Relaxed surfaces of Hf8C2N3 (C2/m)

Miller indices refer to the conventional cell with roughly a = 10.6 Å, b = 6.5 Å, c = 5.6 Å, beta = 91.2°. A slab's termination, or an adsorbate's site, needn't be the most stable one. Unless it was free, the lattice is the bulk crystal's, which may come from another functional.

A (20-1) slab (8 C, 32 Hf and 12 N atoms), relaxed in r2SCAN:
52
Lattice="8.2411 0 0 -3.1728 11.8905 0 0 0 22.7311" pbc="T T F"
N 7.952 0.137 7.48
Hf 7.303 2.03 7.921
Hf 2.971 11.168 7.917
Hf 0.303 5.168 7.982
Hf 1.536 8.073 7.975
Hf 4.453 1.616 9.168
Hf -1.282 7.56 9.157
Hf 0.044 10.502 9.238
C -0.294 3.639 9.316
Hf 5.773 4.578 9.255
C 2.222 9.58 9.285
N 2.437 0.726 9.398
N 3.714 3.707 9.427
C 0.837 6.663 9.418
N 4.951 6.654 9.421
N -2.016 9.634 9.41
C 6.48 0.758 9.534
Hf -2.734 11.706 9.469
Hf 2.993 5.747 9.644
Hf 1.741 2.79 9.807
Hf 4.241 8.721 9.819
Hf 7.07 2.294 11.013
Hf 0.076 5.227 11.02
Hf 1.322 8.223 11.006
Hf 2.577 11.157 10.991
N 6.216 4.406 11.38
N 0.464 10.31 11.351
Hf 2.783 0.531 11.718
Hf 4.103 3.559 11.74
Hf 5.359 6.493 11.725
Hf -1.637 9.489 11.711
Hf 8.113 0.035 12.924
Hf 2.439 5.995 12.912
Hf 3.688 8.969 13.088
C 3.374 2.068 13.197
N 7.416 2.099 13.334
Hf 1.173 3.01 13.262
N 0.455 5.082 13.322
N 1.729 8.062 13.31
C 5.844 8.053 13.313
N 2.966 11.009 13.304
C 4.459 5.136 13.446
C -1.266 11.077 13.415
Hf 6.636 4.214 13.493
Hf 0.907 10.138 13.476
Hf 5.4 1.209 13.563
Hf -0.279 7.156 13.575
Hf -1.863 9.548 14.749
Hf 2.55 0.795 14.81
Hf 3.71 3.548 14.814
Hf 5.144 6.643 14.756
N 1.902 2.688 15.251

A (20-1) slab with H added as an adsorbate (8 C, 1 H, 32 Hf and 12 N atoms), relaxed in r2SCAN with the first 31 atoms held:
53
Lattice="8.2411 0 0 -3.1728 11.8905 0 0 0 22.7311" pbc="T T F"
N 7.952 0.137 6.23
Hf 7.303 2.03 6.671
Hf 0.303 5.168 6.732
Hf 1.536 8.073 6.725
Hf 2.971 11.168 6.667
Hf 4.453 1.616 7.918
Hf -1.282 7.56 7.907
Hf 5.773 4.578 8.005
C 2.222 9.58 8.035
Hf 0.044 10.502 7.988
N 2.437 0.726 8.148
C -0.294 3.639 8.066
N 3.714 3.707 8.177
C 0.837 6.663 8.168
N 4.951 6.654 8.171
N -2.016 9.634 8.16
Hf -2.734 11.706 8.219
C 6.48 0.758 8.284
Hf 2.993 5.747 8.394
Hf 1.741 2.79 8.557
Hf 4.241 8.721 8.569
Hf 2.577 11.157 9.741
Hf 7.07 2.294 9.763
Hf 0.076 5.227 9.77
Hf 1.322 8.223 9.756
N 6.216 4.406 10.13
N 0.464 10.31 10.101
Hf 2.783 0.531 10.468
Hf 4.103 3.559 10.49
Hf 5.359 6.493 10.475
Hf -1.637 9.489 10.461
Hf 8.125 0.034 11.672
Hf 2.443 5.992 11.663
Hf 3.679 8.973 11.769
C 3.381 2.065 11.949
Hf 1.177 3.006 12.015
N 7.424 2.095 12.085
N 0.465 5.076 12.068
N 1.742 8.062 12.056
C 5.831 8.059 12.064
N 2.977 11.004 12.056
Hf 6.641 4.218 12.245
C 4.459 5.135 12.197
Hf 0.909 10.132 12.227
C -1.264 11.077 12.17
Hf 5.412 1.203 12.305
Hf -0.284 7.156 12.29
Hf 5.151 6.675 13.542
Hf -1.889 9.519 13.535
Hf 2.56 0.789 13.554
Hf 3.725 3.545 13.557
N 1.915 2.686 13.999
H 5.282 8.297 14.783

A (20-1) slab with H added as an adsorbate (8 C, 1 H, 32 Hf and 12 N atoms), relaxed in r2SCAN with the first 31 atoms held:
53
Lattice="8.2411 0 0 -3.1728 11.8905 0 0 0 22.7311" pbc="T T F"
N 7.952 0.137 6.23
Hf 7.303 2.03 6.671
Hf 0.303 5.168 6.732
Hf 1.536 8.073 6.725
Hf 2.971 11.168 6.667
Hf 4.453 1.616 7.918
Hf -1.282 7.56 7.907
Hf 5.773 4.578 8.005
C 2.222 9.58 8.035
Hf 0.044 10.502 7.988
N 2.437 0.726 8.148
C -0.294 3.639 8.066
N 3.714 3.707 8.177
C 0.837 6.663 8.168
N 4.951 6.654 8.171
N -2.016 9.634 8.16
Hf -2.734 11.706 8.219
C 6.48 0.758 8.284
Hf 2.993 5.747 8.394
Hf 1.741 2.79 8.557
Hf 4.241 8.721 8.569
Hf 2.577 11.157 9.741
Hf 7.07 2.294 9.763
Hf 0.076 5.227 9.77
Hf 1.322 8.223 9.756
N 6.216 4.406 10.13
N 0.464 10.31 10.101
Hf 2.783 0.531 10.468
Hf 4.103 3.559 10.49
Hf 5.359 6.493 10.475
Hf -1.637 9.489 10.461
Hf 8.115 0.038 11.671
Hf 2.429 5.999 11.66
Hf 3.697 8.962 11.863
C 3.38 2.066 11.952
Hf 1.176 3.01 12.008
C 5.833 8.059 12.021
N 7.421 2.096 12.083
N 0.46 5.085 12.069
N 1.727 8.057 12.05
N 2.974 11.007 12.051
Hf 6.635 4.213 12.235
C 4.455 5.145 12.205
Hf 0.906 10.138 12.216
C -1.275 11.073 12.181
Hf 5.404 1.204 12.317
Hf -0.3 7.164 12.38
Hf 5.174 6.648 13.515
Hf -1.842 9.516 13.51
Hf 2.557 0.794 13.562
Hf 3.713 3.548 13.564
N 1.897 2.69 13.996
H -1.252 7.566 14.213

A (20-1) slab with H added as an adsorbate (8 C, 1 H, 32 Hf and 12 N atoms), relaxed in r2SCAN with the first 31 atoms held:
53
Lattice="8.2411 0 0 -3.1728 11.8905 0 0 0 22.7311" pbc="T T F"
N 7.952 0.137 6.23
Hf 7.303 2.03 6.671
Hf 0.303 5.168 6.732
Hf 1.536 8.073 6.725
Hf 2.971 11.168 6.667
Hf 4.453 1.616 7.918
Hf -1.282 7.56 7.907
Hf 5.773 4.578 8.005
C 2.222 9.58 8.035
Hf 0.044 10.502 7.988
N 2.437 0.726 8.148
C -0.294 3.639 8.066
N 3.714 3.707 8.177
C 0.837 6.663 8.168
N 4.951 6.654 8.171
N -2.016 9.634 8.16
Hf -2.734 11.706 8.219
C 6.48 0.758 8.284
Hf 2.993 5.747 8.394
Hf 1.741 2.79 8.557
Hf 4.241 8.721 8.569
Hf 2.577 11.157 9.741
Hf 7.07 2.294 9.763
Hf 0.076 5.227 9.77
Hf 1.322 8.223 9.756
N 6.216 4.406 10.13
N 0.464 10.31 10.101
Hf 2.783 0.531 10.468
Hf 4.103 3.559 10.49
Hf 5.359 6.493 10.475
Hf -1.637 9.489 10.461
Hf 8.098 0.034 11.69
Hf 2.437 5.992 11.667
Hf 3.666 8.974 11.848
C 3.366 2.074 11.936
Hf 1.171 3 12.014
N 2.954 11.007 12.047
N 7.419 2.102 12.094
N 0.462 5.074 12.071
N 1.728 8.064 12.066
C 5.83 8.068 12.074
C -1.291 11.09 12.094
Hf 6.639 4.216 12.241
C 4.456 5.133 12.21
Hf 5.397 1.222 12.282
Hf -0.291 7.155 12.299
Hf 0.865 10.155 12.266
Hf 5.142 6.651 13.507
Hf -1.822 9.571 13.495
Hf 2.592 0.74 13.555
Hf 3.7 3.525 13.568
N 1.905 2.63 13.991
H -0.023 10.604 14.197

A (20-1) slab with H added as an adsorbate (8 C, 1 H, 32 Hf and 12 N atoms), relaxed in r2SCAN with the first 31 atoms held:
53
Lattice="8.2411 0 0 -3.1728 11.8905 0 0 0 22.7311" pbc="T T F"
N 7.952 0.137 6.23
Hf 7.303 2.03 6.671
Hf 0.303 5.168 6.732
Hf 1.536 8.073 6.725
Hf 2.971 11.168 6.667
Hf 4.453 1.616 7.918
Hf -1.282 7.56 7.907
Hf 5.773 4.578 8.005
C 2.222 9.58 8.035
Hf 0.044 10.502 7.988
N 2.437 0.726 8.148
C -0.294 3.639 8.066
N 3.714 3.707 8.177
C 0.837 6.663 8.168
N 4.951 6.654 8.171
N -2.016 9.634 8.16
Hf -2.734 11.706 8.219
C 6.48 0.758 8.284
Hf 2.993 5.747 8.394
Hf 1.741 2.79 8.557
Hf 4.241 8.721 8.569
Hf 2.577 11.157 9.741
Hf 7.07 2.294 9.763
Hf 0.076 5.227 9.77
Hf 1.322 8.223 9.756
N 6.216 4.406 10.13
N 0.464 10.31 10.101
Hf 2.783 0.531 10.468
Hf 4.103 3.559 10.49
Hf 5.359 6.493 10.475
Hf -1.637 9.489 10.461
Hf 8.116 0.04 11.687
Hf 2.442 5.991 11.673
Hf 3.69 8.97 11.837
Hf 1.182 3.006 11.912
C 3.342 2.083 12.009
N 7.426 2.099 12.093
N 0.468 5.074 12.079
N 1.732 8.062 12.062
C 5.841 8.054 12.072
N 2.965 11.011 12.055
C -1.258 11.062 12.142
Hf 6.653 4.202 12.247
C 4.478 5.138 12.176
Hf 0.915 10.139 12.231
Hf 5.401 1.208 12.319
Hf -0.276 7.153 12.316
Hf 2.517 0.759 13.523
Hf 3.721 3.588 13.53
Hf 5.16 6.624 13.503
Hf -1.854 9.555 13.493
N 1.874 2.707 14.144
H 1.189 2.989 14.842

A (20-1) slab with N added as an adsorbate (8 C, 32 Hf and 13 N atoms), relaxed in r2SCAN with the first 31 atoms held:
53
Lattice="8.2411 0 0 -3.1728 11.8905 0 0 0 22.7311" pbc="T T F"
N 7.952 0.137 6.23
Hf 7.303 2.03 6.671
Hf 0.303 5.168 6.732
Hf 1.536 8.073 6.725
Hf 2.971 11.168 6.667
Hf 4.453 1.616 7.918
Hf -1.282 7.56 7.907
Hf 5.773 4.578 8.005
C 2.222 9.58 8.035
Hf 0.044 10.502 7.988
N 2.437 0.726 8.148
C -0.294 3.639 8.066
N 3.714 3.707 8.177
C 0.837 6.663 8.168
N 4.951 6.654 8.171
N -2.016 9.634 8.16
Hf -2.734 11.706 8.219
C 6.48 0.758 8.284
Hf 2.993 5.747 8.394
Hf 1.741 2.79 8.557
Hf 4.241 8.721 8.569
Hf 2.577 11.157 9.741
Hf 7.07 2.294 9.763
Hf 0.076 5.227 9.77
Hf 1.322 8.223 9.756
N 6.216 4.406 10.13
N 0.464 10.31 10.101
Hf 2.783 0.531 10.468
Hf 4.103 3.559 10.49
Hf 5.359 6.493 10.475
Hf -1.637 9.489 10.461
Hf 8.126 0.04 11.647
Hf 2.437 5.994 11.638
C 3.38 2.066 11.947
Hf 1.175 3.011 12.007
C 5.928 8.017 11.958
Hf 3.704 8.96 11.994
N 2.966 11.024 12.047
N 7.422 2.104 12.07
N 0.452 5.074 12.072
N 1.71 8.062 12.055
Hf 6.626 4.205 12.241
C 4.444 5.14 12.199
Hf 0.902 10.151 12.218
C -1.284 11.08 12.175
Hf 5.411 1.206 12.323
Hf -0.284 7.147 12.34
Hf 2.549 0.793 13.56
Hf 3.72 3.552 13.565
Hf 5.077 6.748 13.566
Hf -1.989 9.51 13.561
N 1.91 2.691 13.992
N 4.439 8.652 13.981

A (20-1) slab with N added as an adsorbate (8 C, 32 Hf and 13 N atoms), relaxed in r2SCAN with the first 31 atoms held:
53
Lattice="8.2411 0 0 -3.1728 11.8905 0 0 0 22.7311" pbc="T T F"
N 7.952 0.137 6.23
Hf 7.303 2.03 6.671
Hf 0.303 5.168 6.732
Hf 1.536 8.073 6.725
Hf 2.971 11.168 6.667
Hf 4.453 1.616 7.918
Hf -1.282 7.56 7.907
Hf 5.773 4.578 8.005
C 2.222 9.58 8.035
Hf 0.044 10.502 7.988
N 2.437 0.726 8.148
C -0.294 3.639 8.066
N 3.714 3.707 8.177
C 0.837 6.663 8.168
N 4.951 6.654 8.171
N -2.016 9.634 8.16
Hf -2.734 11.706 8.219
C 6.48 0.758 8.284
Hf 2.993 5.747 8.394
Hf 1.741 2.79 8.557
Hf 4.241 8.721 8.569
Hf 2.577 11.157 9.741
Hf 7.07 2.294 9.763
Hf 0.076 5.227 9.77
Hf 1.322 8.223 9.756
N 6.216 4.406 10.13
N 0.464 10.31 10.101
Hf 2.783 0.531 10.468
Hf 4.103 3.559 10.49
Hf 5.359 6.493 10.475
Hf -1.637 9.489 10.461
Hf 8.055 0.064 11.706
Hf 2.423 5.992 11.676
Hf 3.664 8.948 11.821
C 3.349 2.066 11.915
Hf 1.175 2.998 12.044
C -1.377 11.1 11.979
N 7.434 2.11 12.095
N 0.47 5.067 12.071
N 1.722 8.064 12.053
C 5.823 8.081 12.052
N 2.97 10.991 12.095
Hf 6.627 4.222 12.239
C 4.446 5.149 12.225
Hf 5.375 1.258 12.252
Hf -0.327 7.151 12.269
Hf 0.885 10.163 12.325
Hf 5.156 6.684 13.508
Hf 2.547 0.663 13.589
Hf 3.712 3.507 13.569
Hf -1.676 9.607 13.63
N 1.938 2.638 14.005
N -0.055 10.629 14.21
